Relaxed structures: Fm-3m Ca(111) on R-3m Bi2Te3(0001)

4 cells of Ca(111) on 3 of Bi2Te3(0001), with [1-10] along [10-10]; the film is strained by −3.1% and −3.1% in the plane and +0.5% along its normal. The learned potential PET-MAD placed the film on the substrate, for up to three pairs of terminations. DFT then relaxed up to 6 Å on each side of the interface, with the rest of the substrate held and the rest of the film rigid, and the same atoms of each slab alone.

The interface (Bi18Ca16Te27), relaxed in r2SCAN+rVV10:
61
Lattice="0 7.6092 0 -6.5898 -3.8046 0 0 0 56" pbc="T T F"
Te -6.583 -3.8 7.61
Te -4.386 0.005 7.61
Te -2.189 3.81 7.61
Bi -4.386 -2.531 9.317
Bi -6.583 1.273 9.317
Bi -2.19 1.273 9.317
Te -6.586 -1.264 11.381
Te -2.193 -1.264 11.381
Te -4.39 2.54 11.381
Bi -4.393 0 13.417
Bi 0 0 13.417
Bi -2.197 3.805 13.417
Te -4.393 -2.536 15.136
Te -2.197 1.268 15.136
Te 0 5.073 15.136
Te -2.197 -1.268 18.149
Te -4.393 2.536 18.149
Te 0 2.536 18.149
Bi -4.393 0 19.868
Bi 0 0 19.868
Bi -2.197 3.805 19.868
Te -4.393 -2.536 21.906
Te -2.197 1.268 21.906
Te 0 5.073 21.906
Bi -2.197 -1.268 23.944
Bi -4.393 2.536 23.944
Bi 0 2.536 23.944
Te -4.393 0 25.663
Te 0 0 25.663
Te -2.197 3.805 25.663
Te -4.393 -2.536 28.676
Te -2.197 1.268 28.676
Te 0 5.073 28.676
Bi -2.197 -1.268 30.395
Bi -4.393 2.536 30.395
Bi 0 2.536 30.395
Te -4.373 -0.022 32.55
Te -0.028 -0.009 32.556
Te -2.19 3.825 32.561
Bi -2.209 1.258 34.439
Bi -4.394 5.07 34.431
Bi -0.001 5.077 34.426
Te -2.207 6.333 36.207
Te -0.026 2.548 36.445
Te -4.415 2.559 36.475
Ca -5.498 -3.109 38.743
Ca -5.559 0.674 38.734
Ca -2.21 2.563 38.739
Ca -2.229 -1.208 39.237
Ca -4.412 2.571 41.95
Ca -4.45 -1.225 42.08
Ca -1.093 0.703 42.081
Ca -1.107 4.449 42.074
Ca -3.313 0.672 45.253
Ca -0.018 2.574 45.253
Ca -3.313 4.477 45.253
Ca -0.018 6.379 45.253
Ca -5.508 -3.13 48.425
Ca -2.213 -1.228 48.425
Ca -5.508 0.675 48.425
Ca -2.213 2.577 48.425

The strained slab of Fm-3m Ca(111) alone (Ca16), relaxed in r2SCAN+rVV10:
16
Lattice="0 7.6092 0 -6.5898 -3.8046 0 0 0 23.04" pbc="T T F"
Ca -5.516 0.678 6.748
Ca -2.223 2.58 6.748
Ca -5.518 -3.126 6.75
Ca -2.222 -1.226 6.758
Ca -4.412 -1.226 9.905
Ca -1.119 0.676 9.905
Ca -4.414 2.579 9.903
Ca -1.117 4.481 9.905
Ca -3.311 0.668 13.119
Ca -0.016 2.571 13.119
Ca -3.311 4.473 13.119
Ca -0.016 6.375 13.119
Ca -5.506 -3.134 16.292
Ca -2.211 -1.231 16.292
Ca -5.506 0.671 16.292
Ca -2.211 2.573 16.292
